Relaxed structures: I4/mmm Ca4Sb2O(001) on P4/nmm LaSF(001)

4 cells of Ca4Sb2O(001) on 5 of LaSF(001), with [100] along [120]; the film is strained by −3.5% and −3.5% in the plane and +1.9% along its normal. The learned potential PET-MAD placed the film on the substrate, for up to three pairs of terminations. DFT then relaxed up to 6 Å on each side of the interface, with the rest of the substrate held and the rest of the film rigid, and the same atoms of each slab alone.

The interface (48 Ca, 30 F, 30 La, 12 O, 30 S and 24 Sb atoms), relaxed in r2SCAN+rVV10:
174
Lattice="4.0386 8.0772 0 -8.0772 4.0386 0 0 0 57.6" pbc="T T F"
S -6.056 4.04 6.882
S -2.017 4.04 6.882
S -6.056 8.078 6.882
S -2.017 8.078 6.882
S 2.022 8.078 6.882
La 0.004 2.014 7.777
La -4.034 6.053 7.777
La 0.004 6.053 7.777
La -4.034 10.092 7.777
La 0.004 10.092 7.777
F -2.017 2.016 9.393
F -4.033 4.034 9.394
F 0.006 4.034 9.394
F -6.055 6.054 9.393
F -2.017 6.054 9.393
F 2.022 6.054 9.393
F -4.033 8.072 9.394
F 0.006 8.072 9.394
F -2.017 10.093 9.393
F -4.033 12.111 9.394
La -6.056 4.037 10.999
La -2.017 4.037 10.999
La -6.056 8.076 10.999
La -2.017 8.076 10.999
La 2.022 8.076 10.999
S -4.039 2.019 11.822
S 0 2.019 11.822
S -4.039 6.058 11.822
S 0 6.058 11.822
S -4.039 10.097 11.822
S -6.058 4.039 13.928
S -2.019 4.039 13.928
S 2.019 4.039 13.928
S -2.019 8.077 13.928
S 2.019 8.077 13.928
La -4.039 2.019 14.75
La 0 2.019 14.75
La -4.039 6.058 14.75
La 0 6.058 14.75
La -4.039 10.097 14.75
F 0 0 16.341
F -2.019 2.019 16.341
F -4.039 4.039 16.341
F 0 4.039 16.341
F -6.058 6.058 16.341
F -2.019 6.058 16.341
F 2.019 6.058 16.341
F -4.039 8.077 16.341
F 0 8.077 16.341
F -2.019 10.096 16.341
La -6.058 4.039 17.932
La -2.019 4.039 17.932
La 2.019 4.039 17.932
La -2.019 8.077 17.932
La 2.019 8.077 17.932
S -4.039 2.019 18.755
S 0 2.019 18.755
S -4.039 6.058 18.755
S 0 6.058 18.755
S -4.039 10.097 18.755
S -6.058 4.039 20.86
S -2.019 4.039 20.86
S 2.019 4.039 20.86
S -2.019 8.077 20.86
S 2.019 8.077 20.86
La -4.022 2.017 21.66
La -0.017 2.022 21.66
La -4.035 6.074 21.661
La -0.001 6.057 21.668
La -4.04 10.079 21.66
F -2.021 2.02 23.25
F -4.038 8.075 23.25
F -0.014 4.043 23.313
F -4.042 4.088 23.296
F 2.013 6.044 23.311
F -6.105 6.054 23.295
F -2.012 6.071 23.315
F 0.013 8.068 23.313
F -1.969 10.101 23.291
F -4.034 12.069 23.29
La -6.059 4.037 24.766
La 1.997 4.02 24.875
La -2.039 4.063 24.883
La -1.993 8.097 24.88
La 2.038 8.052 24.872
S -0.113 1.942 25.774
S -3.933 2.092 25.775
S 0.004 6.054 25.816
S -4.111 6.171 25.78
S -3.961 9.992 25.771
Ca -2.008 1.988 28.408
Ca -4.032 8.034 28.409
Ca 0.009 6.024 28.634
Ca -6.05 3.997 28.952
Sb 1.079 3.049 29.129
Sb -2.963 4.95 29.124
Sb 2.98 7.092 29.129
Sb -1.064 8.992 29.125
O -6.049 4.001 31.298
Ca -0.018 0.992 31.477
Ca -4.004 2.971 31.476
Ca -0.988 3.995 31.496
Ca 2.034 5.024 31.497
Ca -5.02 6.046 31.477
Ca -2.017 7.017 31.496
Ca 1.004 8.046 31.496
Ca -3.041 10.032 31.476
O 0.008 6.02 31.647
O -2.011 1.982 31.719
O -4.03 8.039 31.719
Sb 1.018 2.992 33.78
Sb -3.02 5.011 33.78
Sb 3.038 7.03 33.78
Sb -1.001 9.05 33.78
Ca -2.011 1.981 34.243
Ca -6.05 4 34.243
Ca 0.008 6.019 34.243
Ca -4.031 8.039 34.243
Ca 1.017 2.991 36.97
Ca -3.022 5.01 36.97
Ca 3.036 7.029 36.97
Ca -1.002 9.049 36.97
Sb -2.012 1.982 37.436
Sb -6.051 4.001 37.436
Sb 0.007 6.02 37.436
Sb -4.031 8.039 37.436
Ca 0.007 0.972 39.75
Ca -4.032 2.991 39.75
O 1.016 2.992 39.749
Ca -1.002 4.001 39.749
O -3.022 5.012 39.749
Ca 2.026 5.01 39.75
Ca -5.041 6.021 39.749
Ca -2.012 7.03 39.75
O 3.036 7.031 39.749
Ca 1.017 8.04 39.749
O -1.003 9.05 39.749
Ca -3.022 10.059 39.749
Sb -2.011 1.982 42.065
Sb -6.049 4.001 42.065
Sb 0.009 6.021 42.065
Sb -4.03 8.04 42.065
Ca 1.018 2.99 42.527
Ca -3.021 5.01 42.527
Ca 3.037 7.029 42.527
Ca -1.002 9.048 42.527
Ca -2.012 1.981 45.254
Ca -6.05 4 45.254
Ca 0.007 6.02 45.254
Ca -4.031 8.039 45.254
Sb 1.017 2.991 45.72
Sb -3.022 5.01 45.72
Sb 3.036 7.03 45.72
Sb -1.002 9.049 45.72
Ca 0.005 0.97 48.042
Ca -4.034 2.99 48.042
Ca -1.003 4 48.041
Ca 2.024 5.009 48.042
Ca -5.041 6.019 48.041
Ca -2.015 7.028 48.042
Ca 1.017 8.039 48.041
Ca -3.022 10.058 48.041
O -2.012 1.981 48.111
O -6.051 4 48.111
O 0.007 6.02 48.111
O -4.032 8.039 48.111
Sb 1.015 2.993 50.38
Sb -3.024 5.012 50.38
Sb 3.034 7.031 50.38
Sb -1.004 9.051 50.38
Ca -2.014 1.982 50.657
Ca -6.052 4.002 50.657
Ca 0.006 6.021 50.657
Ca -4.033 8.04 50.657

The strained slab of I4/mmm Ca4Sb2O(001) alone (48 Ca, 12 O and 24 Sb atoms), relaxed in r2SCAN+rVV10:
84
Lattice="4.0386 8.0772 0 -8.0772 4.0386 0 0 0 35.84" pbc="T T F"
Ca -2.011 1.981 7.009
Ca -6.05 3.998 7.011
Ca 0.007 6.017 7.008
Ca -4.031 8.04 7.008
Sb 1.016 2.99 7.287
Sb -3.023 5.01 7.285
Sb 3.035 7.027 7.286
Sb -1.003 9.048 7.286
O -2.011 1.978 9.549
O -6.05 3.998 9.548
O 0.008 6.016 9.549
Ca 0.008 0.967 9.625
Ca -4.03 2.988 9.624
Ca -1.001 3.996 9.624
Ca 2.028 5.007 9.624
Ca -5.039 6.017 9.625
Ca -2.011 7.025 9.623
O -4.03 8.036 9.551
Ca 1.016 8.036 9.624
Ca -3.02 10.055 9.626
Sb 1.018 2.988 11.955
Sb -3.02 5.008 11.955
Sb 3.038 7.027 11.955
Sb -1.001 9.046 11.955
Ca -2.011 1.978 12.418
Ca -6.05 3.997 12.418
Ca 0.008 6.016 12.418
Ca -4.03 8.036 12.418
Ca 1.017 2.987 15.145
Ca -3.021 5.007 15.145
Ca 3.037 7.026 15.145
Ca -1.002 9.045 15.145
Sb -2.012 1.978 15.611
Sb -6.05 3.998 15.611
Sb 0.007 6.017 15.611
Sb -4.031 8.036 15.611
Ca 0.007 0.969 17.925
Ca -4.031 2.988 17.925
O 1.017 2.989 17.925
Ca -1.002 3.998 17.925
O -3.022 5.008 17.925
Ca 2.027 5.007 17.925
Ca -5.041 6.017 17.925
Ca -2.012 7.027 17.925
O 3.036 7.028 17.925
Ca 1.017 8.037 17.925
O -1.003 9.047 17.925
Ca -3.021 10.056 17.925
Sb -2.01 1.979 20.24
Sb -6.049 3.998 20.24
Sb 0.009 6.017 20.24
Sb -4.03 8.037 20.24
Ca 1.018 2.987 20.703
Ca -3.021 5.007 20.703
Ca 3.037 7.026 20.703
Ca -1.001 9.045 20.703
Ca -2.011 1.978 23.43
Ca -6.05 3.997 23.43
Ca 0.008 6.016 23.43
Ca -4.031 8.036 23.43
Sb 1.017 2.988 23.896
Sb -3.021 5.007 23.896
Sb 3.036 7.026 23.896
Sb -1.002 9.046 23.896
Ca 0.005 0.967 26.218
Ca -4.034 2.987 26.218
Ca -1.002 3.997 26.217
Ca 2.024 5.006 26.218
Ca -5.041 6.016 26.217
Ca -2.014 7.025 26.218
Ca 1.017 8.035 26.217
Ca -3.022 10.055 26.217
O -2.012 1.978 26.286
O -6.051 3.997 26.286
O 0.007 6.016 26.286
O -4.031 8.036 26.286
Sb 1.015 2.99 28.555
Sb -3.023 5.009 28.555
Sb 3.034 7.028 28.555
Sb -1.004 9.048 28.555
Ca -2.013 1.979 28.832
Ca -6.052 3.999 28.832
Ca 0.006 6.018 28.832
Ca -4.033 8.037 28.832
